Relaxed surfaces of TiPd8 (I4/mmm)

Miller indices refer to the conventional cell with roughly a = 8.4 Å, c = 3.9 Å. A slab's termination, or an adsorbate's site, needn't be the most stable one. Unless it was free, the lattice is the bulk crystal's, which may come from another functional.

A (110) slab (16 Pd and 2 Ti atoms), relaxed in r2SCAN:
18
Lattice="3.8889 0 0 1.9445 5.8587 0 0 0 24.4178" pbc="T T F"
Pd 1.944 0 7.374
Pd 3.889 1.918 7.403
Pd 1.944 3.94 7.403
Ti 0 0 9.25
Pd 1.944 1.919 9.289
Pd 3.889 3.939 9.289
Pd 1.944 0 11.189
Pd 3.889 1.924 11.216
Pd 1.944 3.934 11.216
Pd 0 0 13.229
Pd 1.944 1.924 13.202
Pd 3.889 3.934 13.202
Pd 3.889 1.919 15.128
Pd 1.944 3.939 15.128
Ti 1.944 0 15.168
Pd 0 0 17.043
Pd 1.944 1.918 17.015
Pd 3.889 3.94 17.015

A (110) slab with O added as an adsorbate (1 O, 32 Pd and 4 Ti atoms), relaxed in r2SCAN with the first 18 atoms held:
37
Lattice="1.9445 5.8587 0 -7.7779 0 0 0 0 24.4178" pbc="T T F"
Pd -5.833 0 6.124
Pd -1.944 0 6.124
Pd -3.889 1.918 6.153
Pd 0 1.918 6.153
Pd -5.833 3.94 6.153
Pd -1.944 3.94 6.153
Ti -3.889 0 8
Ti 0 0 8
Pd -5.833 1.919 8.039
Pd -1.944 1.919 8.039
Pd -3.889 3.939 8.039
Pd 0 3.939 8.039
Pd -5.833 0 9.939
Pd -1.944 0 9.939
Pd -3.889 1.924 9.966
Pd 0 1.924 9.966
Pd -5.833 3.934 9.966
Pd -1.944 3.934 9.966
Pd -7.775 0.003 11.973
Pd -5.829 1.93 11.958
Pd -1.947 1.925 11.953
Pd -3.893 3.928 11.958
Pd 0.003 3.933 11.953
Pd -1.947 5.856 11.973
Ti -5.834 0 13.936
Ti -1.945 0 13.875
Pd -3.895 1.89 13.89
Pd 0.008 1.901 13.881
Pd -5.828 3.968 13.89
Pd -1.952 3.957 13.88
Pd -1.922 1.979 15.778
Pd -0.023 3.878 15.778
O -5.834 0 15.87
Pd -3.679 0.013 15.909
Pd -5.861 2.079 15.86
Pd -3.861 3.78 15.86
Pd 1.733 5.844 15.909

A (110) slab with O added as an adsorbate (1 O, 32 Pd and 4 Ti atoms), relaxed in r2SCAN with the first 18 atoms held:
37
Lattice="1.9445 5.8587 0 -7.7779 0 0 0 0 24.4178" pbc="T T F"
Pd -5.833 0 6.124
Pd -1.944 0 6.124
Pd -3.889 1.918 6.153
Pd 0 1.918 6.153
Pd -5.833 3.94 6.153
Pd -1.944 3.94 6.153
Ti -3.889 0 8
Ti 0 0 8
Pd -5.833 1.919 8.039
Pd -1.944 1.919 8.039
Pd -3.889 3.939 8.039
Pd 0 3.939 8.039
Pd -5.833 0 9.939
Pd -1.944 0 9.939
Pd -3.889 1.924 9.966
Pd 0 1.924 9.966
Pd -5.833 3.934 9.966
Pd -1.944 3.934 9.966
Pd 0.001 3.944 11.939
Pd -3.896 0.013 11.99
Pd -5.827 1.937 11.953
Pd -1.95 1.927 11.951
Pd -3.889 3.929 11.957
Pd -5.827 5.855 11.969
Pd 0.005 1.923 13.821
Pd -3.894 1.949 13.921
Pd -5.842 3.986 13.904
Pd -1.935 3.953 13.88
Ti -3.859 5.828 13.909
Ti -0.028 5.836 13.893
Pd -3.876 0.021 15.774
Pd -5.868 1.928 15.792
Pd -1.912 1.938 15.792
Pd -3.883 3.934 15.773
Pd -0.009 3.964 15.843
Pd 1.942 5.852 15.814
O 0.002 1.882 16.707

A (110) slab with CO added as an adsorbate (1 C, 1 O, 32 Pd and 4 Ti atoms), relaxed in r2SCAN with the first 18 atoms held:
38
Lattice="1.9445 5.8587 0 -7.7779 0 0 0 0 24.4178" pbc="T T F"
Pd -5.833 0 6.124
Pd -1.944 0 6.124
Pd -3.889 1.918 6.153
Pd 0 1.918 6.153
Pd -5.833 3.94 6.153
Pd -1.944 3.94 6.153
Ti -3.889 0 8
Ti 0 0 8
Pd -5.833 1.919 8.039
Pd -1.944 1.919 8.039
Pd -3.889 3.939 8.039
Pd 0 3.939 8.039
Pd -5.833 0 9.939
Pd -1.944 0 9.939
Pd -3.889 1.924 9.966
Pd 0 1.924 9.966
Pd -5.833 3.934 9.966
Pd -1.944 3.934 9.966
Pd -3.889 3.927 11.95
Pd -7.774 0.003 11.971
Pd -3.892 0.017 11.988
Pd -5.834 1.929 11.955
Pd -1.943 1.928 11.955
Pd 0.001 3.94 11.955
Pd -3.893 1.934 13.919
Pd 0.008 1.904 13.868
Pd -1.957 3.948 13.877
Pd -5.818 3.969 13.888
Ti -3.857 5.831 13.895
Ti -0.027 5.854 13.883
Pd -0.026 3.997 15.75
Pd -3.941 0.034 15.791
Pd -1.844 1.905 15.835
Pd -5.931 1.981 15.849
Pd -3.866 3.882 15.782
Pd -5.784 5.787 15.862
C 0.032 1.673 16.942
O -0.009 1.895 18.1

A (110) slab with CO added as an adsorbate (1 C, 1 O, 32 Pd and 4 Ti atoms), relaxed in r2SCAN with the first 18 atoms held:
38
Lattice="1.9445 5.8587 0 -7.7779 0 0 0 0 24.4178" pbc="T T F"
Pd -5.833 0 6.124
Pd -1.944 0 6.124
Pd -3.889 1.918 6.153
Pd 0 1.918 6.153
Pd -5.833 3.94 6.153
Pd -1.944 3.94 6.153
Ti -3.889 0 8
Ti 0 0 8
Pd -5.833 1.919 8.039
Pd -1.944 1.919 8.039
Pd -3.889 3.939 8.039
Pd 0 3.939 8.039
Pd -5.833 0 9.939
Pd -1.944 0 9.939
Pd -3.889 1.924 9.966
Pd 0 1.924 9.966
Pd -5.833 3.934 9.966
Pd -1.944 3.934 9.966
Pd -3.888 0.009 11.975
Pd -0.001 0.008 11.985
Pd -5.827 1.923 11.958
Pd -1.953 1.931 11.953
Pd -3.879 3.934 11.957
Pd -0.01 3.929 11.953
Ti -5.879 0.005 13.897
Pd -3.857 1.892 13.905
Pd -0.042 1.939 13.89
Pd -5.834 3.922 13.865
Pd -1.939 3.995 13.91
Ti 0.028 5.818 13.875
Pd -5.815 1.855 15.741
Pd -3.91 3.996 15.747
Pd -0.068 0.011 15.777
Pd 0.047 3.874 15.781
Pd -1.964 2.006 15.882
Pd -1.842 5.801 15.93
C -3.209 1.314 17.267
O -3.425 1.534 18.388

A (301) slab (32 Pd and 4 Ti atoms), relaxed in r2SCAN:
36
Lattice="8.2854 0 0 4.1427 7.1548 0 0 0 21.509" pbc="T T F"
Pd 6.921 5.583 7.336
Pd 9.649 5.583 7.336
Pd 1.429 0.777 7.381
Pd 6.856 0.777 7.381
Pd 2.799 3.142 7.363
Pd 5.486 3.142 7.363
Pd 8.285 3.171 7.396
Pd 4.143 5.527 7.401
Ti 4.143 0.739 7.624
Pd 2.785 1.608 9.602
Pd 5.5 1.608 9.602
Ti 4.143 3.994 9.579
Pd 6.855 3.972 9.626
Pd 9.716 3.972 9.626
Pd 5.5 6.337 9.647
Pd 11.07 6.337 9.647
Pd 8.285 6.362 9.596
Pd 8.285 1.57 9.677
Pd 4.143 2.414 11.832
Pd 2.712 0.012 11.883
Pd 5.573 0.012 11.883
Pd 6.928 2.376 11.907
Pd 9.643 2.376 11.907
Pd 2.785 4.802 11.862
Pd 5.5 4.802 11.862
Pd 8.285 4.777 11.913
Ti 4.143 7.145 11.93
Ti 8.285 3.245 13.885
Pd 1.343 0.842 14.146
Pd 4.143 0.813 14.113
Pd 6.942 0.842 14.146
Pd 2.713 3.207 14.128
Pd 5.572 3.207 14.128
Pd 4.143 5.612 14.108
Pd 6.921 5.556 14.173
Pd 9.649 5.556 14.173

A (301) slab with O added as an adsorbate (1 O, 32 Pd and 4 Ti atoms), relaxed in r2SCAN with the first 18 atoms held:
37
Lattice="4.1427 7.1548 0 -4.1427 7.1548 0 0 0 21.509" pbc="T T F"
Pd 0 3.171 6.146
Pd -1.364 5.583 6.086
Pd 1.364 5.583 6.086
Pd -2.713 7.931 6.131
Pd 2.713 7.931 6.131
Pd -1.343 10.297 6.113
Pd 1.343 10.297 6.113
Pd 0 12.682 6.151
Ti 0 7.893 6.374
Pd 0 6.362 8.346
Ti 0 11.148 8.329
Pd 0 1.57 8.427
Pd -1.43 3.972 8.376
Pd 1.43 3.972 8.376
Pd -2.785 6.337 8.397
Pd 2.785 6.337 8.397
Pd -1.357 8.763 8.352
Pd 1.357 8.763 8.352
Pd 2.762 4.783 10.595
Pd -1.436 7.137 10.645
Pd 1.412 7.158 10.618
Pd -2.777 9.498 10.626
Pd 0 9.562 10.603
Pd 1.328 11.937 10.592
Pd -1.359 2.367 10.658
Pd -0.015 4.748 10.664
Ti 4.116 7.164 10.683
Ti -0.017 3.224 12.831
Pd -0.065 12.778 12.828
Pd -1.442 5.648 12.933
Pd 1.332 5.582 12.886
Pd -2.848 8.002 12.886
Pd -0.062 7.979 12.859
Pd 2.747 7.977 12.871
Pd 1.296 10.329 12.89
Pd -1.481 10.368 12.871
O -1.13 3.818 14.051

A (301) slab with O added as an adsorbate (1 O, 32 Pd and 4 Ti atoms), relaxed in r2SCAN with the first 18 atoms held:
37
Lattice="4.1427 7.1548 0 -4.1427 7.1548 0 0 0 21.509" pbc="T T F"
Pd 0 3.171 6.146
Pd -1.364 5.583 6.086
Pd 1.364 5.583 6.086
Pd -2.713 7.931 6.131
Pd 2.713 7.931 6.131
Pd -1.343 10.297 6.113
Pd 1.343 10.297 6.113
Pd 0 12.682 6.151
Ti 0 7.893 6.374
Pd 0 6.362 8.346
Ti 0 11.148 8.329
Pd 0 1.57 8.427
Pd -1.43 3.972 8.376
Pd 1.43 3.972 8.376
Pd -2.785 6.337 8.397
Pd 2.785 6.337 8.397
Pd -1.357 8.763 8.352
Pd 1.357 8.763 8.352
Pd -1.366 2.368 10.646
Pd 1.366 2.368 10.646
Pd -1.433 7.153 10.642
Pd 1.433 7.153 10.642
Pd 0 9.567 10.561
Pd -1.354 11.947 10.596
Pd 1.354 11.947 10.596
Ti 0 0.015 10.678
Pd 0 4.759 10.676
Ti 0 3.154 12.794
Pd 0 8.024 12.847
Pd -1.397 10.38 12.846
Pd 1.397 10.38 12.846
Pd 0 12.801 12.827
Pd -2.796 8.012 12.906
Pd 2.796 8.012 12.906
Pd -1.42 5.643 12.957
Pd 1.42 5.643 12.957
O 0 4.431 14.012

A (301) slab with O added as an adsorbate (1 O, 32 Pd and 4 Ti atoms), relaxed in r2SCAN with the first 18 atoms held:
37
Lattice="4.1427 7.1548 0 -4.1427 7.1548 0 0 0 21.509" pbc="T T F"
Pd 0 3.171 6.146
Pd -1.364 5.583 6.086
Pd 1.364 5.583 6.086
Pd -2.713 7.931 6.131
Pd 2.713 7.931 6.131
Pd -1.343 10.297 6.113
Pd 1.343 10.297 6.113
Pd 0 12.682 6.151
Ti 0 7.893 6.374
Pd 0 6.362 8.346
Ti 0 11.148 8.329
Pd 0 1.57 8.427
Pd -1.43 3.972 8.376
Pd 1.43 3.972 8.376
Pd -2.785 6.337 8.397
Pd 2.785 6.337 8.397
Pd -1.357 8.763 8.352
Pd 1.357 8.763 8.352
Pd -1.426 7.153 10.621
Pd 1.426 7.153 10.621
Pd 0 9.561 10.571
Pd -1.36 11.938 10.588
Pd 1.36 11.938 10.588
Ti 0 0.02 10.695
Pd -1.351 2.362 10.654
Pd 1.351 2.362 10.654
Pd 0 4.758 10.657
Pd 0 7.952 12.847
Pd -1.397 10.346 12.844
Pd 1.397 10.346 12.844
Pd 0 12.746 12.819
Pd -1.378 5.562 12.883
Pd 1.378 5.562 12.883
Pd -2.788 7.955 12.865
Pd 2.788 7.955 12.865
Ti 0 3.211 13.097
O 0 3.174 14.722

A (301) slab with CO added as an adsorbate (1 C, 1 O, 32 Pd and 4 Ti atoms), relaxed in r2SCAN with the first 18 atoms held:
38
Lattice="4.1427 7.1548 0 -4.1427 7.1548 0 0 0 21.509" pbc="T T F"
Pd 0 3.171 6.146
Pd -1.364 5.583 6.086
Pd 1.364 5.583 6.086
Pd -2.713 7.931 6.131
Pd 2.713 7.931 6.131
Pd -1.343 10.297 6.113
Pd 1.343 10.297 6.113
Pd 0 12.682 6.151
Ti 0 7.893 6.374
Pd 0 6.362 8.346
Ti 0 11.148 8.329
Pd 0 1.57 8.427
Pd -1.43 3.972 8.376
Pd 1.43 3.972 8.376
Pd -2.785 6.337 8.397
Pd 2.785 6.337 8.397
Pd -1.357 8.763 8.352
Pd 1.357 8.763 8.352
Pd 0 4.776 10.638
Pd -1.437 7.162 10.647
Pd 1.437 7.162 10.647
Pd 0 9.557 10.588
Pd -1.351 11.95 10.62
Pd 1.351 11.95 10.62
Ti 0 14.281 10.608
Pd -1.355 2.368 10.668
Pd 1.355 2.368 10.668
Ti 0 3.285 12.631
Pd -1.348 5.497 12.924
Pd 1.348 5.497 12.924
Pd 0 7.936 12.865
Pd -1.42 10.327 12.873
Pd 1.42 10.327 12.873
Pd 0 12.738 12.937
Pd -2.794 7.968 12.961
Pd 2.794 7.968 12.961
C 0 0.001 14.309
O 0 14.272 15.481

A (301) slab with CO added as an adsorbate (1 C, 1 O, 32 Pd and 4 Ti atoms), relaxed in r2SCAN with the first 18 atoms held:
38
Lattice="4.1427 7.1548 0 -4.1427 7.1548 0 0 0 21.509" pbc="T T F"
Pd 0 3.171 6.146
Pd -1.364 5.583 6.086
Pd 1.364 5.583 6.086
Pd -2.713 7.931 6.131
Pd 2.713 7.931 6.131
Pd -1.343 10.297 6.113
Pd 1.343 10.297 6.113
Pd 0 12.682 6.151
Ti 0 7.893 6.374
Pd 0 6.362 8.346
Ti 0 11.148 8.329
Pd 0 1.57 8.427
Pd -1.43 3.972 8.376
Pd 1.43 3.972 8.376
Pd -2.785 6.337 8.397
Pd 2.785 6.337 8.397
Pd -1.357 8.763 8.352
Pd 1.357 8.763 8.352
Pd -1.365 2.377 10.646
Pd 1.365 2.377 10.646
Pd -2.782 4.806 10.624
Pd 2.782 4.806 10.624
Pd -1.426 7.167 10.641
Pd 1.426 7.167 10.641
Pd 0 9.564 10.6
Ti 0 14.302 10.647
Pd 0 4.77 10.69
Ti 0 3.151 12.62
Pd -2.808 8.028 12.907
Pd 0 8.014 12.942
Pd 2.808 8.028 12.907
Pd -1.436 10.389 12.877
Pd 1.436 10.389 12.877
Pd 0 12.788 12.864
Pd -1.386 5.577 12.997
Pd 1.386 5.577 12.997
C 0 6.451 14.242
O 0 6.487 15.419

A (301) slab with CO added as an adsorbate (1 C, 1 O, 32 Pd and 4 Ti atoms), relaxed in r2SCAN with the first 18 atoms held:
38
Lattice="4.1427 7.1548 0 -4.1427 7.1548 0 0 0 21.509" pbc="T T F"
Pd 0 3.171 6.146
Pd -1.364 5.583 6.086
Pd 1.364 5.583 6.086
Pd -2.713 7.931 6.131
Pd 2.713 7.931 6.131
Pd -1.343 10.297 6.113
Pd 1.343 10.297 6.113
Pd 0 12.682 6.151
Ti 0 7.893 6.374
Pd 0 6.362 8.346
Ti 0 11.148 8.329
Pd 0 1.57 8.427
Pd -1.43 3.972 8.376
Pd 1.43 3.972 8.376
Pd -2.785 6.337 8.397
Pd 2.785 6.337 8.397
Pd -1.357 8.763 8.352
Pd 1.357 8.763 8.352
Pd -1.428 7.17 10.642
Pd 1.428 7.17 10.642
Pd 0 9.567 10.575
Pd -1.359 11.958 10.613
Pd 1.359 11.957 10.613
Pd -1.357 2.392 10.669
Pd 1.357 2.391 10.669
Pd 0 4.781 10.656
Ti 0 14.303 10.675
Ti 0 3.239 12.64
Pd -1.366 5.537 12.91
Pd 1.365 5.537 12.911
Pd -0.001 7.941 12.948
Pd -2.809 8.01 12.9
Pd 2.808 8.01 12.9
Pd -1.387 10.366 12.922
Pd 1.386 10.365 12.923
Pd 0 12.795 12.855
C -0.001 9.515 14.253
O -0.001 9.519 15.426

A (110) slab (24 Pd and 3 Ti atoms), relaxed in r2SCAN:
27
Lattice="3.8889 0 0 1.9445 5.8587 0 0 0 30.2765" pbc="T T F"
Pd 1.944 0 7.376
Pd 3.889 1.919 7.405
Pd 1.944 3.94 7.405
Ti 0 0 9.252
Pd 1.944 1.917 9.293
Pd 3.889 3.942 9.293
Pd 1.944 0 11.199
Pd 3.889 1.926 11.218
Pd 1.944 3.933 11.218
Pd 0 0 13.232
Pd 1.944 1.929 13.21
Pd 3.889 3.93 13.21
Ti 1.944 0 15.138
Pd 3.889 1.916 15.138
Pd 1.944 3.943 15.138
Pd 0 0 17.045
Pd 1.944 1.929 17.066
Pd 3.889 3.93 17.066
Pd 1.944 0 19.077
Pd 3.889 1.926 19.058
Pd 1.944 3.933 19.058
Ti 0 0 21.024
Pd 1.944 1.917 20.984
Pd 3.889 3.942 20.984
Pd 1.944 0 22.9
Pd 3.889 1.919 22.872
Pd 1.944 3.94 22.872

A (301) slab (40 Pd and 5 Ti atoms), relaxed in r2SCAN:
45
Lattice="8.2854 0 0 4.1427 7.1548 0 0 0 23.7607" pbc="T T F"
Pd 6.923 5.59 7.339
Pd 9.648 5.59 7.339
Pd 1.429 0.784 7.387
Pd 6.856 0.784 7.387
Pd 2.798 3.147 7.36
Pd 5.487 3.147 7.36
Pd 8.285 3.175 7.397
Pd 4.143 5.53 7.381
Ti 4.143 0.746 7.643
Ti 4.143 3.998 9.542
Pd 2.782 1.612 9.615
Pd 5.503 1.612 9.615
Pd 6.862 3.969 9.627
Pd 9.709 3.969 9.627
Pd 5.499 6.335 9.641
Pd 11.072 6.335 9.641
Pd 8.285 6.357 9.611
Pd 8.285 1.572 9.686
Pd 4.143 2.412 11.848
Pd 2.793 4.783 11.841
Pd 5.492 4.783 11.841
Ti 0 0 11.88
Pd 2.72 0 11.88
Pd 5.566 0 11.88
Pd 6.936 2.371 11.92
Pd 9.635 2.371 11.92
Pd 8.285 4.743 11.913
Pd 1.356 0.82 14.12
Pd 4.143 0.798 14.15
Pd 6.929 0.82 14.12
Pd 2.719 3.186 14.134
Pd 5.566 3.186 14.134
Pd 6.925 5.543 14.145
Pd 9.646 5.543 14.145
Pd 4.143 5.582 14.075
Ti 8.285 3.157 14.219
Ti 8.285 6.409 16.118
Pd 2.78 1.565 16.422
Pd 5.505 1.565 16.422
Pd 8.285 1.624 16.38
Pd 4.143 3.98 16.363
Pd 6.941 4.007 16.4
Pd 9.63 4.007 16.4
Pd 5.572 6.37 16.374
Pd 10.999 6.37 16.374

A (411) slab (48 Pd and 6 Ti atoms), relaxed in r2SCAN:
54
Lattice="8.2676 0 0 1.4077 9.0438 0 0 0 24.8022" pbc="T T F"
Pd 1.364 2.147 7.439
Pd 6.904 2.197 7.444
Pd 4.187 2.205 7.47
Pd 4.174 8.975 7.938
Pd 6.992 8.975 7.922
Ti 0.061 0.028 8.23
Pd 2.766 6.75 8.484
Pd 5.554 6.722 8.545
Pd 8.342 6.743 8.538
Pd 1.417 4.42 9.09
Pd 4.151 4.397 9.076
Pd 6.894 4.402 9.096
Ti 5.503 2.087 9.686
Pd 2.784 2.128 9.768
Pd 8.247 2.122 9.759
Pd 2.799 8.821 10.315
Pd 5.585 8.856 10.317
Pd 8.302 8.851 10.303
Pd 1.428 6.474 10.934
Pd 4.152 6.452 10.917
Pd 6.934 6.505 10.97
Ti 2.786 4.21 11.473
Pd 5.51 4.166 11.457
Pd 8.328 4.235 11.526
Pd 1.413 1.919 12.107
Pd 4.152 1.909 12.066
Pd 6.879 1.891 12.087
Pd 1.403 8.578 12.695
Pd 4.204 8.606 12.716
Pd 6.931 8.588 12.736
Pd 2.755 6.262 13.277
Pd 5.573 6.331 13.345
Ti 8.297 6.287 13.329
Pd 4.149 3.992 13.832
Pd 1.387 4.023 13.869
Pd 6.931 4.045 13.885
Pd 2.781 1.646 14.5
Pd 5.498 1.641 14.485
Pd 8.284 1.676 14.487
Pd 2.836 8.375 15.043
Pd 8.299 8.369 15.034
Ti 5.58 8.41 15.116
Pd 1.399 6.077 15.712
Pd 4.188 6.095 15.706
Pd 6.932 6.1 15.726
Pd 8.317 3.747 16.318
Pd 2.741 3.754 16.264
Pd 5.528 3.775 16.258
Ti 1.346 1.425 16.572
Pd 4.091 1.522 16.88
Pd 6.909 1.522 16.864
Pd 6.896 8.292 17.332
Pd 1.451 8.35 17.363
Pd 4.179 8.3 17.358

A (211) slab (32 Pd and 4 Ti atoms), relaxed in r2SCAN:
36
Lattice="6.1729 0 0 -1.8375 8.0608 0 0 0 24.579" pbc="T T F"
Pd 1.711 4.644 7.399
Pd 1.167 7.282 7.442
Pd 2.411 1.944 7.48
Pd -0.038 2.819 8.238
Pd 0.589 0.067 8.3
Ti -0.481 5.479 8.49
Pd 3.759 3.69 9.07
Pd 3.145 6.315 9.063
Pd 4.366 0.959 9.151
Pd 1.846 1.798 10.094
Pd 1.256 4.504 10.056
Pd 0.626 7.194 10.063
Ti 6.153 0.008 10.908
Pd 4.933 5.39 10.91
Pd 5.564 2.652 10.956
Pd 2.519 6.244 11.826
Pd 3.759 0.857 11.858
Pd 3.131 3.511 11.886
Pd 1.189 1.678 12.721
Pd -0.021 7.085 12.693
Pd 0.591 4.352 12.753
Pd 3.719 7.944 13.623
Ti 4.967 2.527 13.671
Pd 4.351 5.206 13.669
Pd 3.102 0.737 14.485
Pd 2.485 3.402 14.516
Pd 1.854 6.092 14.523
Pd 0.581 1.576 15.428
Pd -0.035 4.28 15.516
Pd -0.649 6.906 15.509
Ti 3.592 5.117 16.089
Pd 4.359 2.468 16.279
Pd 3.148 7.777 16.341
Pd 2.537 0.591 17.099
Pd 1.944 3.314 17.137
Pd 1.399 5.952 17.18
